Relaxed crystal structures

Nd3Pt8Ga3 (C2/m), relaxed in r2SCAN:
{"group": "C2/m", "cell": {"a": 15.973, "b": 4.379, "c": 8.984, "beta": 122.25}, "sites": [["Nd", "2a", 0, 0, 0], ["Nd", "4i", 0.295, 0, 0.3329], ["Pt", "4i", 0.1144, 0, 0.389], ["Pt", "4i", 0.1311, 0, 0.8373], ["Pt", "4i", 0.3518, 0, 0.7495], ["Pt", "4i", 0.4936, 0, 0.3194], ["Ga", "2c", 0, 0, 0.5], ["Ga", "4i", 0.3234, 0, 0.9946]]}

Ir4CuGa3 (I4/mmm), relaxed in r2SCAN:
{"group": "I4/mmm", "cell": {"a": 4.249, "c": 12.001}, "sites": [["Ir", "8g", 0, 0.5, 0.1257], ["Cu", "2a", 0, 0, 0], ["Ga", "2b", 0, 0, 0.5], ["Ga", "4e", 0, 0, 0.2456]]}

HfZn3Ga3 (R-3m), relaxed in r2SCAN:
{"group": "R-3m", "cell": {"a": 5.498, "c": 14.2}, "sites": [["Hf", "3a", 0, 0, 0], ["Zn", "9d", 0.5, 0, 0.5], ["Ga", "9e", 0.5, 0, 0]]}

YAu3Ga2 (C2/m), relaxed in r2SCAN:
{"group": "C2/m", "cell": {"a": 15.932, "b": 4.449, "c": 6.667, "beta": 106.1}, "sites": [["Y", "4i", 0.121, 0, 0.1766], ["Au", "4i", 0.0655, 0, 0.6991], ["Au", "4i", 0.3108, 0, 0.0533], ["Au", "4i", 0.3596, 0, 0.4982], ["Ga", "4i", 0.2276, 0, 0.6671], ["Ga", "4i", 0.4895, 0, 0.1946]]}

Zr2Rh5Ga (Pbam), relaxed in r2SCAN:
{"group": "Pbam", "cell": {"a": 5.519, "b": 10.932, "c": 4.045}, "sites": [["Zr", "4g", 0.1902, 0.1381, 0], ["Rh", "2b", 0, 0, 0.5], ["Rh", "4g", 0.1956, 0.3895, 0], ["Rh", "4h", 0.0586, 0.747, 0.5], ["Ga", "2d", 0, 0.5, 0.5]]}

Zr2Rh5Ga (P4/mmm), relaxed in r2SCAN:
{"group": "P4/mmm", "cell": {"a": 4.043, "c": 7.463}, "sites": [["Zr", "1a", 0, 0, 0], ["Zr", "1b", 0, 0, 0.5], ["Rh", "1c", 0.5, 0.5, 0], ["Ga", "1d", 0.5, 0.5, 0.5], ["Rh", "4i", 0, 0.5, 0.259]]}

AuGa (Pnma), relaxed in LDA:
{"group": "Pnma", "cell": {"a": 6.061, "b": 3.569, "c": 6.244}, "sites": [["Au", "4c", 0.0077, 0.25, 0.1856], ["Ga", "4c", 0.1772, 0.25, 0.5753]]}

YAu3Ga2 (Pnma), relaxed in r2SCAN:
{"group": "Pnma", "cell": {"a": 13.075, "b": 5.439, "c": 6.605}, "sites": [["Y", "4c", 0.4192, 0.25, 0.8136], ["Au", "4c", 0.2373, 0.25, 0.0953], ["Au", "4c", 0.133, 0.25, 0.4871], ["Au", "4c", 0.0192, 0.25, 0.1094], ["Ga", "8d", 0.355, 0.0008, 0.3226]]}

SrAu3Ga2 (Pnma), no spin, relaxed in r2SCAN:
{"group": "Pnma", "cell": {"a": 13.213, "b": 5.53, "c": 6.943}, "sites": [["Sr", "4c", 0.4105, 0.25, 0.8361], ["Au", "4c", 0.214, 0.25, 0.1434], ["Au", "4c", 0.1817, 0.25, 0.5392], ["Au", "4c", 0.0053, 0.25, 0.0987], ["Ga", "8d", 0.3472, -0.0009, 0.3461]]}

CaAu3Ga2 (Pnma), no spin, relaxed in r2SCAN:
{"group": "Pnma", "cell": {"a": 13.264, "b": 5.49, "c": 6.605}, "sites": [["Ca", "4c", 0.4174, 0.25, 0.821], ["Au", "4c", 0.2296, 0.25, 0.1061], ["Au", "4c", 0.1413, 0.25, 0.492], ["Au", "4c", 0.0164, 0.25, 0.1139], ["Ga", "8d", 0.3557, 0.0016, 0.3223]]}

HfZn3Ga3 (P4/mmm), relaxed in r2SCAN:
{"group": "P4/mmm", "cell": {"a": 4.234, "c": 12.995}, "sites": [["Zn", "1a", 0, 0, 0], ["Ga", "4i", 0, 0.5, 0.1073], ["Hf", "2g", 0, 0, 0.2489], ["Ga", "2h", 0.5, 0.5, 0.2653], ["Zn", "4i", 0, 0.5, 0.3978], ["Zn", "1b", 0, 0, 0.5]]}
